Relaxed point defects in KNa3Ga4Se6 (C2/m)

Each is one defect in a periodic cell, named by the atoms that it adds and removes. Nearby atoms may have rearranged, and its site needn't be the most stable one. Unless it was free, the lattice is the bulk crystal's, which may come from another functional.

One interstitial Se atom (Ga16K4Na12Se25, charge +4), relaxed in r2SCAN+rVV10:
57
Lattice="-5.7679 -5.9883 8.3342 -5.7679 5.9883 8.3342 -8.062 -5.9883 -8.329" pbc="T T T"
Na -9.331 -7.545 -4.317
Na -9.347 -4.047 -4.172
Se -8.183 -2.156 -2.258
Se -11.601 -7.979 -2.237
Se -8.039 -5.925 -2.197
Se -11.61 -3.791 -2.239
Ga -6.86 -3.943 -1.217
Ga -3.403 -2.055 -1.227
Ga -10.328 -2.05 -1.134
K -10.459 -5.845 0.036
K -6.677 -0.4 0.059
Ga -13.85 -7.93 1.219
Ga -6.924 -3.946 1.204
Ga -3.442 -2.07 1.233
Ga -13.83 -3.993 1.265
Ga -10.418 -2.052 1.284
Se -12.689 -9.925 2.204
Se -9.261 -0.008 2.226
Se -2.56 0.042 2.191
Se -9.298 -7.949 2.333
Se -12.836 -6.01 2.283
Se -9.072 -3.825 2.305
Se -5.603 -2.273 2.367
Se -12.566 -2.19 2.393
Na -15.102 -6.23 4.089
Na -11.241 -4.205 4.084
Na -4.637 -4.144 4.249
Na -7.957 -1.91 4.215
Na -11.53 -0.02 4.2
Na -4.634 0.012 4.176
Na -11.696 -7.833 4.299
Na -7.97 -5.879 4.301
Na -8.061 1.779 4.338
Se -13.899 -3.83 5.293
Se -10.472 2.126 6.017
Se -6.989 3.823 6.021
Se -10.204 -6.022 6.096
Se -7.003 -3.867 6.133
Se -6.714 -0.007 6.127
Se -10.443 -2.087 6.16
Se -17.121 -5.936 6.258
Ga -16.092 -3.861 6.54
Ga -12.729 -1.957 6.521
Ga -9.234 -4.053 7.126
Ga -5.808 -2.021 7.151
Ga -5.747 2.03 7.151
Se -13.974 -3.659 7.852
K -9.133 0.13 8.343
K -5.842 5.846 8.359
Ga -9.237 -3.938 9.511
Ga -16.174 -4.009 10.246
Ga -12.74 -2.078 10.226
Se -8.028 -2.119 10.547
Se -11.652 -0.051 10.475
Se -11.5 -3.983 10.589
Se -7.918 2.171 10.735
Na -10.325 -1.919 12.521

One interstitial Se atom (Ga16K4Na12Se25, charge -2), loosely relaxed in r2SCAN+rVV10:
57
Lattice="-5.7679 -5.9883 8.3342 -5.7679 5.9883 8.3342 -8.062 -5.9883 -8.329" pbc="T T T"
Na -9.141 -3.974 -4.158
Se -11.627 -8.124 -2.374
Se -11.52 -3.907 -2.256
Se -8.101 -2.06 -2.347
Se -7.99 -5.917 -2.192
Ga -6.744 -3.911 -1.364
Ga -10.342 -1.995 -1.332
Se -3.787 -1.139 -0.417
K -10.438 -6.03 -0.04
Ga -13.852 -7.948 1.083
Ga -13.949 -3.897 1.062
Ga -6.839 -3.872 1.103
Ga -10.376 -1.956 1.063
Ga -3.5 -1.879 1.732
Se -12.669 -1.968 2.009
Se -12.639 -9.818 2.105
Se -9.16 -8.114 2.146
Se -12.907 -5.906 2.106
Se -9.124 -3.806 2.055
Se -9.364 0.022 2.091
Se -5.782 -2.165 2.537
Se -2.442 0.18 2.541
Na -11.664 -3.699 3.929
Na -11.635 0.002 4.01
Na -8.063 1.865 3.979
Na -11.5 -7.771 4.057
Na -8.123 -5.989 4.082
Na -8.213 -1.898 4.139
Na -14.938 -5.965 4.151
Na -4.713 -4.214 4.216
Na -14.935 -1.803 4.214
Na -4.691 0.146 4.195
Se -10.48 -5.534 5.446
Se -10.558 2.033 5.609
Se -6.786 3.858 5.588
Se -17.166 -5.98 6.036
Se -13.901 -3.81 6.037
Se -7.074 -3.83 5.996
Se -6.804 -0.003 6.024
Se -10.455 -1.884 6.073
Ga -9.393 -4.008 6.886
Ga -5.833 2.103 6.944
Ga -16.14 -3.952 7.023
Ga -5.787 -2.01 6.994
Ga -12.674 -1.929 7.062
Ga -8.589 2.74 7.189
K -6.181 -6.08 8.157
K -12.549 -6.022 8.179
K -9.217 -0.049 8.395
Ga -9.245 -4.075 9.372
Ga -16.178 -3.965 9.442
Ga -12.698 -1.998 9.475
Se -11.456 -3.869 10.465
Se -7.985 -2.154 10.462
Se -11.725 0.034 10.496
Se -7.955 2.181 10.755
Na -10.229 -1.977 12.342

One interstitial Se atom (Ga16K4Na12Se25, charge -4), loosely relaxed in r2SCAN+rVV10:
57
Lattice="-5.7679 -5.9883 8.3342 -5.7679 5.9883 8.3342 -8.062 -5.9883 -8.329" pbc="T T T"
Na -9.287 -4.138 -4.247
Se -8.271 -1.965 -2.536
Se -11.715 -8.279 -2.357
Se -4.781 -3.84 -2.365
Se -7.972 -5.82 -2.256
Se -11.566 -3.97 -2.055
Ga -7.034 -3.746 -1.361
Ga -10.328 -1.99 -1.234
Ga -3.588 -2.118 -1.06
K -10.354 -6.159 -0.041
K -0.064 -0.051 -0.02
Ga -6.998 -3.489 1.055
Ga -13.865 -8.023 1.237
Ga -10.32 -1.979 1.201
Ga -13.815 -4.035 1.313
Ga -3.89 -2.481 1.298
Se -9.389 -8.224 2.104
Se -12.794 -9.988 2.215
Se -9.157 -3.886 2.162
Se -12.538 -2.142 2.201
Se -2.381 -0.135 2.177
Se -12.786 -6.055 2.308
Se -6.018 -1.601 2.257
Se -9.449 0.015 2.295
Na -8.883 -6.032 3.903
Na -11.563 -8.054 4.01
Na -7.814 2.4 3.965
Na -15.141 -5.935 4.109
Na -4.434 -0.056 4.137
Na -5.03 -4.398 4.222
Na -8.187 -1.957 4.217
Na -14.929 -1.756 4.247
Na -11.55 -0.035 4.248
Na -11.776 -4.132 4.265
Se -14.081 -3.844 6.022
Se -10.562 -2.248 5.956
Se -6.614 -0.011 5.952
Se -17.29 -6.107 6.084
Se -10.347 -6.051 6.24
Se -7.085 -3.849 6.172
Se -7.094 3.728 6.402
Ga -16.228 -4.118 7.077
Ga -5.782 -2.015 7.12
Ga -9.34 -3.964 7.171
Ga -5.793 1.896 7.247
Ga -12.775 -1.917 7.548
K -8.98 -0.197 7.926
K -12.903 -5.735 8.277
Ga -16.315 -4.027 9.515
Ga -9.236 -4.16 9.593
Ga -11.307 -1.598 9.715
Se -10.806 1.282 9.79
Se -8.043 -2.117 10.508
Se -11.35 -4.138 10.657
Se -7.815 2.214 10.804
Se -12.205 -0.793 11.82
Na -10.135 -2.271 12.586

One interstitial Se atom (Ga16K4Na12Se25, charge -1, atomic moments summing to 0.6 μB), loosely relaxed in r2SCAN+rVV10:
57
Lattice="-5.7679 -5.9883 8.3342 -5.7679 5.9883 8.3342 -8.062 -5.9883 -8.329" pbc="T T T"
Na -9.129 -3.971 -4.18
Se -11.644 -8.119 -2.382
Se -11.503 -3.904 -2.278
Se -8.082 -2.067 -2.341
Se -7.966 -5.907 -2.213
Ga -6.785 -3.918 -1.315
Ga -10.325 -1.986 -1.326
Se -3.794 -1.136 -0.39
K -10.41 -6.048 -0.045
Ga -13.848 -7.955 1.092
Ga -13.908 -3.905 1.078
Ga -6.844 -3.885 1.146
Ga -10.369 -1.974 1.065
Ga -3.495 -1.89 1.766
Se -12.666 -1.976 2.004
Se -12.891 -5.908 2.1
Se -9.129 -3.819 2.07
Se -9.378 0.011 2.088
Se -12.623 -9.799 2.155
Se -9.156 -8.125 2.165
Se -5.78 -2.158 2.539
Se -2.45 0.174 2.542
Na -11.663 -3.71 3.937
Na -8.029 1.803 3.9
Na -11.639 -0.042 3.991
Na -11.48 -7.777 4.067
Na -14.925 -5.959 4.145
Na -8.14 -5.956 4.067
Na -8.217 -1.902 4.14
Na -4.718 -4.211 4.223
Na -14.953 -1.819 4.2
Na -4.705 0.138 4.205
Se -10.491 -5.547 5.47
Se -6.827 3.779 5.633
Se -10.528 1.964 5.655
Se -17.16 -5.989 6.032
Se -13.923 -3.798 6.034
Se -7.082 -3.829 5.994
Se -10.454 -1.889 6.083
Se -6.824 0.021 6.064
Ga -9.396 -3.998 6.887
Ga -8.714 2.936 6.943
Ga -16.158 -3.94 7.028
Ga -5.797 -2.017 7.006
Ga -5.725 2.054 6.965
Ga -12.677 -1.932 7.065
K -12.575 -5.998 8.187
K -6.144 -6.033 8.18
K -9.244 0.018 8.38
Ga -16.183 -3.964 9.449
Ga -9.236 -4.049 9.378
Ga -12.702 -1.999 9.478
Se -7.995 -2.137 10.445
Se -11.445 -3.859 10.474
Se -11.721 0.025 10.514
Se -7.967 2.148 10.68
Na -10.219 -1.959 12.329

One interstitial Se atom (Ga16K4Na12Se25, charge -3, atomic moments summing to 0.6 μB), loosely relaxed in r2SCAN+rVV10:
57
Lattice="-5.7679 -5.9883 8.3342 -5.7679 5.9883 8.3342 -8.062 -5.9883 -8.329" pbc="T T T"
Na -9.239 -4.089 -4.277
Se -8.279 -1.964 -2.569
Se -11.677 -8.259 -2.349
Se -7.934 -5.828 -2.163
Se -11.571 -3.928 -2.06
Ga -6.977 -3.698 -1.394
Ga -10.342 -1.954 -1.247
Ga -3.555 -2.144 -1.058
K -10.4 -6.167 -0.035
K -0.052 -0.008 0.022
Ga -6.999 -3.514 1.028
Ga -13.839 -7.999 1.208
Ga -3.96 -2.879 1.19
Ga -10.344 -1.967 1.191
Ga -13.844 -4.032 1.332
Se -9.163 -3.894 2.116
Se -12.686 -9.914 2.233
Se -9.233 -8.207 2.155
Se -12.553 -2.124 2.221
Se -2.357 0.037 2.231
Se -12.779 -6.04 2.317
Se -5.862 -1.786 2.339
Se -9.411 0.006 2.308
Na -8.841 -5.87 4.049
Na -11.545 -7.953 4.064
Na -15.131 -5.925 4.114
Na -4.926 -4.299 4.066
Na -4.429 0.002 4.092
Na -7.886 2.185 4.138
Na -8.133 -1.969 4.184
Na -11.561 -0.024 4.23
Na -11.774 -4.089 4.269
Na -14.958 -1.687 4.268
Se -6.573 0.008 5.907
Se -10.521 2.157 5.893
Se -10.5 -2.226 6.012
Se -17.28 -6.055 6.083
Se -7.044 -3.889 6.103
Se -13.996 -3.797 6.107
Se -10.36 -6.068 6.318
Se -7.073 3.759 6.423
Ga -16.203 -4.088 7.072
Ga -5.777 -2.029 7.08
Ga -9.257 -4.009 7.173
Ga -5.79 1.914 7.253
Ga -12.679 -1.886 7.358
K -8.882 -0.203 7.901
K -12.911 -5.958 8.282
Ga -16.229 -4.032 9.51
Ga -9.183 -4.065 9.594
Se -10.946 0.977 9.616
Ga -12.472 -1.815 9.889
Se -11.439 -4.049 10.506
Se -8.04 -2.017 10.48
Se -7.85 2.257 10.878
Se -12.192 -0.74 11.992
Na -10.086 -2.268 12.49

K in place of one Ga atom (Ga15K5Na12Se24, charge -2), relaxed in r2SCAN+rVV10:
56
Lattice="-5.7679 -5.9883 8.3342 -5.7679 5.9883 8.3342 -8.062 -5.9883 -8.329" pbc="T T T"
Se -6.639 -4.207 -5.72
Na -9.312 -4.106 -4.194
Se -11.415 -8.172 -2.599
Se -8.167 -2.179 -2.362
Se -7.913 -5.991 -2.227
Se -11.631 -3.893 -2.236
Ga -10.378 -2.015 -1.271
Ga -6.913 -3.975 -1.238
Ga -3.459 -1.982 -1.158
K -6.899 -0.166 -0.086
K -10.491 -6.1 -0.045
Ga -10.367 -1.978 1.15
Ga -6.962 -3.972 1.195
Ga -13.689 -3.98 1.268
Ga -3.43 -2.009 1.255
K -13.928 -7.953 1.495
Se -12.624 -1.923 2.082
Se -9.218 -0.05 2.122
Se -9.198 -8.129 2.237
Se -9.187 -3.869 2.182
Se -2.461 0.042 2.207
Se -5.661 -2.178 2.27
Se -12.528 -5.621 2.552
Na -8.188 -6.024 4.085
Na -4.56 -4.202 4.077
Na -14.838 -1.896 4.093
Na -8.058 -1.889 4.09
Na -4.616 0.032 4.128
Na -11.507 -7.909 4.176
Na -14.926 -5.9 4.164
Na -8.108 1.943 4.168
Na -11.454 -3.821 4.253
Na -11.335 -0.114 4.263
Se -7.102 -3.959 5.775
Se -6.812 0.06 5.938
Se -17.113 -5.977 6.063
Se -10.238 -5.984 6.142
Se -10.421 2.131 6.146
Se -13.858 -3.886 6.162
Se -10.412 -2.068 6.173
Se -6.997 3.888 6.191
Ga -5.637 -2.115 6.922
Ga -9.129 -3.986 7.13
Ga -16.152 -3.925 7.11
Ga -12.681 -1.988 7.151
Ga -5.794 1.928 7.151
K -5.764 -5.711 8.274
K -9.143 -0.007 8.389
Ga -16.235 -4.061 9.594
Ga -9.309 -3.88 9.601
Ga -12.744 -2.029 9.554
Se -11.627 -3.999 10.464
Se -11.739 0 10.536
Se -7.917 2.141 10.576
Se -8.542 -2.066 10.923
Na -10.677 -1.989 12.605

K in place of one Ga atom (Ga15K5Na12Se24, charge -4), loosely relaxed in r2SCAN+rVV10:
56
Lattice="-5.7679 -5.9883 8.3342 -5.7679 5.9883 8.3342 -8.062 -5.9883 -8.329" pbc="T T T"
Se -6.62 -4.249 -5.7
Na -9.255 -4.128 -4.212
Se -11.461 -7.821 -3.376
Se -8.169 -2.172 -2.326
Se -7.931 -6.007 -2.24
Se -11.592 -3.864 -2.141
Ga -6.943 -4.002 -1.25
Ga -10.362 -1.938 -1.173
Ga -3.489 -1.991 -1.13
K -10.459 -6.222 -0.027
K -13.623 -0.01 0.057
K -14.16 -8.537 0.934
Ga -13.72 -4.103 1.221
Ga -6.97 -4.019 1.168
Ga -10.234 -2.032 1.295
Ga -3.464 -1.999 1.277
Se -2.437 0.112 2.05
Se -9.181 -4.072 2.184
Se -12.527 -2.158 2.186
Se -5.749 -2.152 2.168
Se -9.181 -8.104 2.336
Se -12.804 -5.983 2.347
Se -9.086 -0.384 2.613
Na -14.698 -1.889 3.994
Na -4.766 0.289 3.951
Na -11.563 -7.961 4.099
Na -15.023 -5.977 4.124
Na -4.626 -4.178 4.11
Na -11.651 -4.136 4.218
Na -8.166 1.965 4.19
Na -8.088 -5.98 4.257
Na -7.925 -2.156 4.339
Na -11.361 -0.149 4.298
Se -6.873 0.153 5.931
Se -17.125 -5.975 6.086
Se -14.003 -3.824 6.112
Se -10.488 -2.17 6.101
Se -10.292 -5.984 6.208
Se -6.928 -3.921 6.24
Se -10.446 2.129 6.155
Se -7.015 3.931 6.199
Ga -4.934 -1.619 6.767
Ga -12.743 -2.054 7.131
Ga -5.807 1.949 7.128
Ga -9.172 -3.973 7.176
Ga -16.498 -3.578 7.16
K -12.967 -6.009 8.301
K -9.172 -0.068 8.337
Ga -16.055 -4.348 9.605
Ga -9.389 -3.832 9.601
Ga -12.824 -1.959 9.56
Se -11.686 -3.929 10.462
Se -11.68 0.007 10.539
Se -7.937 2.118 10.505
Se -8.495 -2.069 10.929
Na -10.593 -1.923 12.688

K in place of one Ga atom (Ga15K5Na12Se24, charge -1, atomic moments summing to 0.6 μB), relaxed in r2SCAN+rVV10:
56
Lattice="-5.7679 -5.9883 8.3342 -5.7679 5.9883 8.3342 -8.062 -5.9883 -8.329" pbc="T T T"
Na -9.251 -4.054 -4.226
Se -11.431 -8.16 -2.492
Se -8.155 -2.17 -2.312
Se -7.906 -5.984 -2.22
Se -11.614 -3.902 -2.224
Ga -6.909 -3.976 -1.214
Ga -10.361 -2.027 -1.241
Ga -3.457 -1.988 -1.153
K -6.884 -0.137 -0.07
K -10.403 -6.03 0.004
K -13.962 -7.916 1.112
Ga -6.944 -3.977 1.223
Ga -10.359 -1.986 1.184
Ga -13.687 -3.98 1.32
Ga -3.435 -2.001 1.267
Se -9.198 -8.135 2.243
Se -9.166 -3.864 2.226
Se -12.599 -1.951 2.155
Se -9.222 -0.047 2.156
Se -2.46 0.047 2.219
Se -5.653 -2.18 2.315
Se -12.478 -10.119 2.505
Se -12.564 -5.701 2.506
Na -4.491 -4.243 4.049
Na -11.563 -7.905 4.146
Na -8.196 -6.043 4.085
Na -14.842 -1.854 4.095
Na -8.114 -1.899 4.093
Na -4.617 0.095 4.113
Na -14.914 -5.973 4.151
Na -11.481 -3.886 4.233
Na -11.396 -0.049 4.22
Na -8.122 1.929 4.166
Se -7.075 -3.96 5.873
Se -6.814 0.027 6.032
Se -17.112 -5.999 6.079
Se -10.201 -5.966 6.145
Se -13.887 -3.864 6.13
Se -10.428 -2.068 6.149
Se -10.438 2.153 6.125
Se -7.004 3.834 6.161
Ga -5.672 -2.089 6.525
Ga -12.688 -1.988 7.15
Ga -16.119 -4.009 7.161
Ga -9.207 -3.952 7.185
Ga -5.737 1.979 7.204
K -5.764 -5.859 8.302
K -9.247 0.034 8.422
Ga -16.222 -4.063 9.624
Ga -9.305 -3.868 9.649
Ga -12.746 -2.036 9.561
Se -11.62 -3.987 10.504
Se -11.755 -0.016 10.58
Se -7.913 2.157 10.6
Se -8.455 -2.053 10.902
Na -10.624 -1.995 12.587

K in place of one Ga atom (Ga15K5Na12Se24, charge -3, atomic moments summing to 0.6 μB), relaxed in r2SCAN+rVV10:
56
Lattice="-5.7679 -5.9883 8.3342 -5.7679 5.9883 8.3342 -8.062 -5.9883 -8.329" pbc="T T T"
Se -6.658 -4.21 -5.712
Na -9.3 -4.108 -4.183
Se -11.37 -8.012 -3.172
Se -8.165 -2.185 -2.325
Se -7.929 -6.019 -2.229
Se -11.602 -3.904 -2.18
Ga -6.938 -4.01 -1.241
Ga -10.364 -1.994 -1.212
Ga -3.493 -1.988 -1.141
K -7.015 -0.088 -0.073
K -10.455 -6.187 0.002
K -13.693 0.018 0.031
K -14.256 -8.507 0.987
Ga -13.731 -4.099 1.23
Ga -6.968 -4.02 1.186
Ga -10.282 -2.032 1.232
Ga -3.454 -2.006 1.27
Se -2.454 0.09 2.115
Se -9.168 -3.983 2.235
Se -5.72 -2.173 2.214
Se -12.546 -2.133 2.163
Se -9.185 -8.093 2.347
Se -12.802 -5.973 2.349
Se -9.166 -0.201 2.343
Na -14.692 -1.882 3.984
Na -4.675 0.171 4.009
Na -11.575 -7.927 4.131
Na -15.029 -6 4.11
Na -4.647 -4.219 4.094
Na -11.599 -4.126 4.171
Na -7.99 -2.022 4.24
Na -8.148 1.932 4.201
Na -8.054 -5.927 4.277
Na -11.359 -0.137 4.256
Se -6.826 0.1 5.944
Se -17.122 -5.979 6.107
Se -13.932 -3.883 6.12
Se -10.483 -2.152 6.085
Se -10.447 2.129 6.146
Se -10.235 -5.964 6.176
Se -6.935 -3.834 6.204
Se -7.027 3.899 6.193
Ga -5.014 -1.652 6.841
Ga -16.32 -3.703 7.076
Ga -12.721 -2.05 7.134
Ga -5.799 1.944 7.135
Ga -9.16 -3.942 7.182
K -9.191 -0.06 8.346
Ga -16.171 -4.119 9.618
Ga -9.403 -3.845 9.628
Ga -12.806 -2.006 9.566
Se -11.692 -3.974 10.497
Se -11.71 -0.013 10.546
Se -7.942 2.115 10.515
Se -8.564 -2.063 10.971
Na -10.656 -1.966 12.692

K in place of one Se atom (Ga16K5Na12Se23, charge +1), relaxed in r2SCAN+rVV10:
56
Lattice="-5.7679 -5.9883 8.3342 -5.7679 5.9883 8.3342 -8.062 -5.9883 -8.329" pbc="T T T"
Na -9.294 -4.278 -4.21
Se -11.577 -8.342 -2.264
Se -5.28 -3.535 -2.293
Se -8.063 -6.047 -2.181
Se -11.585 -4.023 -2.218
Ga -3.68 -1.97 -1.25
Ga -7.542 -3.866 -1.12
Ga -9.948 -2.54 -1.089
K -13.665 -0.064 -0.083
K -10.493 -6.139 0.085
Ga -13.806 -8.009 1.227
Ga -13.858 -3.926 1.215
Ga -3.622 -1.928 1.152
Ga -7.051 -4.045 1.272
Ga -10.357 -2.193 1.301
Se -2.447 -0.02 2.12
Se -12.544 -9.807 2.309
Se -12.628 -2.105 2.252
Se -5.799 -2.122 2.253
Se -9.415 -0.116 2.317
Se -12.965 -5.961 2.366
Se -9.189 -4.015 2.496
Na -15.571 -5.822 3.629
Na -11.043 -7.739 3.754
Na -4.721 -4.044 4.132
Na -8.038 1.784 4.142
Na -7.975 -6.052 4.239
Na -11.545 -3.952 4.175
Na -8.059 -1.964 4.213
Na -15.01 -1.941 4.177
Na -4.548 -0.112 4.185
Na -11.606 0.07 4.245
K -13.354 -6.963 5.515
Se -10.415 -2.024 6.03
Se -16.636 -6.347 6.149
Se -10.278 -5.883 6.051
Se -6.988 -3.915 6.147
Se -13.823 -3.843 6.126
Se -6.733 -0.078 6.106
Se -7.171 3.735 6.102
Ga -16.041 -4.156 7.137
Ga -9.246 -3.897 7.11
Ga -5.714 -2.071 7.135
Ga -12.597 -1.96 7.137
Ga -5.768 1.938 7.125
K -9.33 0.208 8.19
K -12.605 -5.726 8.641
Ga -9.234 -3.986 9.54
Ga -16.115 -4.117 9.558
Ga -12.503 -2.006 9.56
Se -14.749 -2.265 10.475
Se -8.073 2.272 10.467
Se -7.942 -2.204 10.59
Se -11.603 0.016 10.603
Se -11.329 -3.774 10.773
Na -10.368 -1.915 12.724

K in place of one Se atom (Ga16K5Na12Se23, charge +3), relaxed in r2SCAN+rVV10:
56
Lattice="-5.7679 -5.9883 8.3342 -5.7679 5.9883 8.3342 -8.062 -5.9883 -8.329" pbc="T T T"
Na -9.251 -4.424 -4.299
Se -4.918 -3.71 -2.393
Se -11.6 -8.184 -2.281
Se -7.961 -6.088 -2.185
Se -11.595 -3.889 -2.227
Ga -3.527 -1.974 -1.253
Ga -6.706 -4.429 -1.023
Ga -10.847 -2.041 -0.969
K -10.487 -6.068 0.039
Ga -3.582 -1.99 1.142
Ga -13.81 -8.016 1.246
Ga -13.86 -3.982 1.211
Ga -6.979 -3.975 1.336
Ga -10.33 -2.037 1.392
Se -12.642 -2.089 2.195
Se -5.78 -2.096 2.224
Se -2.53 -0.058 2.176
Se -9.19 -3.958 2.297
Se -9.334 -0.031 2.269
Se -12.531 -9.763 2.4
Se -12.955 -5.974 2.379
Na -15.464 -5.789 3.749
Na -11.044 -7.653 3.761
Na -11.575 -4.02 4.146
Na -4.7 -4.03 4.144
Na -15.039 -2.008 4.138
Na -7.962 -6.027 4.212
Na -8.072 -1.938 4.196
Na -4.631 -0.059 4.161
Na -11.553 -0.029 4.161
Na -8.036 1.863 4.186
K -13.457 -7.317 5.728
Se -10.443 -2.118 5.997
Se -17.035 -6.066 6.083
Se -10.283 -5.952 6.057
Se -13.929 -3.98 6.083
Se -7.003 -3.88 6.091
Se -6.755 -0.056 6.076
Se -7.051 3.822 6.113
Ga -9.228 -3.942 7.114
Ga -12.606 -2.153 7.098
Ga -5.741 -2.043 7.135
Ga -5.835 1.936 7.122
Ga -16.145 -3.987 7.162
K -9.122 -0.114 8.319
K -5.809 -5.876 8.367
K -12.509 -5.662 8.613
Ga -12.554 -2.049 9.523
Ga -16.149 -4.03 9.58
Ga -9.231 -3.982 9.567
Se -14.765 -2.207 10.48
Se -11.614 0.009 10.504
Se -8.075 2.196 10.455
Se -7.907 -2.244 10.695
Se -11.34 -3.75 10.769
Na -10.401 -1.856 12.605

K in place of one Se atom (Ga16K5Na12Se23, charge -1), relaxed in r2SCAN+rVV10:
56
Lattice="-5.7679 -5.9883 8.3342 -5.7679 5.9883 8.3342 -8.062 -5.9883 -8.329" pbc="T T T"
K -8.051 -5.986 -8.211
Na -9.272 -4.193 -3.977
Se -11.604 -8.048 -2.178
Se -7.953 -6.176 -2.179
Se -11.663 -3.922 -2.24
Ga -10.078 -1.98 -1.593
Ga -7.171 -3.825 -1.46
Ga -3.459 -2.073 -1.204
K -10.406 -5.885 0.059
K -6.959 0.054 0.254
Ga -6.933 -4.094 1.048
Ga -10.364 -2.086 0.991
Ga -13.884 -3.937 1.227
Ga -3.56 -1.96 1.214
Ga -13.835 -8.008 1.287
Se -12.965 -5.966 2.343
Se -9.106 -3.878 2.314
Se -12.606 -2.152 2.255
Se -5.739 -2.153 2.255
Se -9.459 -0.032 2.299
Se -2.456 -0.024 2.27
Se -12.555 -9.746 2.449
Na -15.622 -5.845 3.949
Na -10.826 -8.066 4.016
Na -11.421 -4.05 4.051
Na -7.991 -5.939 4.161
Na -4.723 -3.995 4.203
Na -14.946 -1.98 4.192
Na -8.082 -1.927 4.164
Na -4.624 -0.052 4.245
Na -11.586 -0.033 4.225
Na -8.066 1.842 4.186
K -13.165 -7.048 5.365
Se -10.462 -2.19 6.034
Se -10.231 -6.001 6.106
Se -17.465 -5.865 6.096
Se -13.986 -4.026 6.129
Se -10.363 2.052 6.097
Se -7.005 3.861 6.116
Se -7.014 -3.878 6.175
Se -6.843 -0.057 6.161
Ga -16.286 -4.043 7.119
Ga -12.667 -2.144 7.113
Ga -5.775 1.964 7.129
Ga -9.243 -3.963 7.163
Ga -5.761 -2.012 7.179
K -9.292 -0.044 8.343
Ga -12.529 -2.079 9.535
Ga -16.168 -4.054 9.554
Ga -9.24 -4.029 9.609
Se -14.803 -2.161 10.397
Se -8.074 2.187 10.547
Se -11.615 -0.092 10.609
Se -11.409 -3.913 10.721
Se -7.977 -2.212 10.682
Na -10.433 -1.93 12.61

K in place of one Se atom (Ga16K5Na12Se23, charge -3), relaxed in r2SCAN+rVV10:
56
Lattice="-5.7679 -5.9883 8.3342 -5.7679 5.9883 8.3342 -8.062 -5.9883 -8.329" pbc="T T T"
Na -9.191 -4.283 -3.916
Se -11.655 -3.875 -2.256
Se -7.907 -6.115 -2.157
Se -11.684 -8.071 -2.097
Ga -6.917 -3.734 -1.621
Ga -10.054 -2.025 -1.402
Ga -3.531 -2.084 -1.32
K -10.325 -5.854 0.008
K -0.077 -0.036 0.054
Ga -6.943 -3.939 0.945
Ga -10.509 -2.037 1.095
Ga -3.561 -1.734 1.122
Ga -13.91 -3.857 1.181
Ga -13.915 -7.93 1.396
Se -9.134 -8.132 2.122
Se -12.816 -5.843 2.129
Se -12.608 -9.849 2.289
Se -9.104 -3.809 2.275
Se -5.718 -2.077 2.25
Se -9.403 -0.01 2.279
Se -2.456 0.079 2.328
Se -12.715 -2.104 2.384
Se -15.724 -7.948 3.017
Na -8.104 -5.963 4.044
Na -15.545 -5.368 4.013
Na -11.417 -4.107 4.043
Na -10.919 -8.744 4.191
Na -4.841 -4.014 4.236
Na -15.053 -1.857 4.186
Na -8.105 -1.928 4.224
Na -4.63 0.001 4.23
Na -7.96 1.831 4.175
Na -11.477 -0.197 4.322
K -13.426 -7.025 5.085
Se -10.449 -6.429 5.599
Se -7.021 3.905 6.035
Se -17.353 -5.915 6.125
Se -14.003 -3.962 6.079
Se -7.069 -3.905 6.133
Se -10.476 -2.327 6.071
Se -6.802 -0.04 6.189
Se -10.11 1.692 6.386
Ga -16.261 -4.026 7.13
Ga -12.635 -2.113 7.119
Ga -5.776 2.052 7.093
Ga -5.909 -2.088 7.248
Ga -9.428 -4.428 7.252
K -12.555 -5.89 8.45
K -9.085 -0.424 8.555
Ga -16.155 -4.053 9.537
Ga -9.056 -3.636 9.642
Ga -12.619 -2.098 9.557
Se -8.149 2.265 10.368
Se -11.692 -0.008 10.494
Se -11.433 -3.85 10.737
Na -10.405 -1.852 12.545

K in place of one Se atom (Ga16K5Na12Se23, charge +2, atomic moments summing to 0.6 μB), loosely relaxed in r2SCAN+rVV10:
56
Lattice="-5.7679 -5.9883 8.3342 -5.7679 5.9883 8.3342 -8.062 -5.9883 -8.329" pbc="T T T"
Na -9.302 -4.298 -4.249
Se -11.579 -8.347 -2.274
Se -5.284 -3.546 -2.266
Se -8.072 -6.038 -2.161
Se -11.575 -4.024 -2.188
Ga -3.673 -1.958 -1.261
Ga -7.48 -3.922 -1.076
Ga -10.023 -2.514 -1.052
K -10.514 -6.182 0.084
Ga -3.604 -1.935 1.142
Ga -13.814 -8.015 1.223
Ga -13.86 -3.947 1.212
Ga -7.032 -4.01 1.351
Ga -10.341 -2.161 1.384
Se -2.461 -0.02 2.112
Se -12.623 -2.099 2.212
Se -5.79 -2.103 2.247
Se -12.543 -9.807 2.309
Se -9.399 -0.1 2.301
Se -12.969 -5.967 2.359
Se -9.194 -4.016 2.467
Na -15.564 -5.816 3.647
Na -11.049 -7.749 3.754
Na -4.722 -4.045 4.129
Na -8.018 1.789 4.137
Na -7.967 -6.072 4.239
Na -11.57 -3.959 4.166
Na -8.057 -1.95 4.218
Na -15.026 -1.941 4.167
Na -4.537 -0.099 4.192
Na -11.606 0.075 4.245
K -13.355 -6.972 5.545
Se -10.279 -5.887 6.032
Se -10.42 -2.035 6.015
Se -6.998 -3.906 6.126
Se -13.83 -3.836 6.109
Se -6.724 -0.08 6.092
Se -7.169 3.733 6.099
Se -16.641 -6.355 6.179
Ga -16.038 -4.14 7.131
Ga -9.244 -3.907 7.1
Ga -5.712 -2.076 7.127
Ga -12.59 -1.974 7.126
Ga -5.791 1.934 7.121
K -19.466 -6.028 8.244
K -9.292 0.169 8.194
K -12.582 -5.702 8.628
Ga -9.226 -3.972 9.533
Ga -16.128 -4.099 9.552
Ga -12.518 -2.014 9.552
Se -14.751 -2.267 10.477
Se -8.069 2.263 10.461
Se -7.943 -2.192 10.596
Se -11.61 0.027 10.566
Se -11.318 -3.757 10.764
Na -10.367 -1.919 12.733
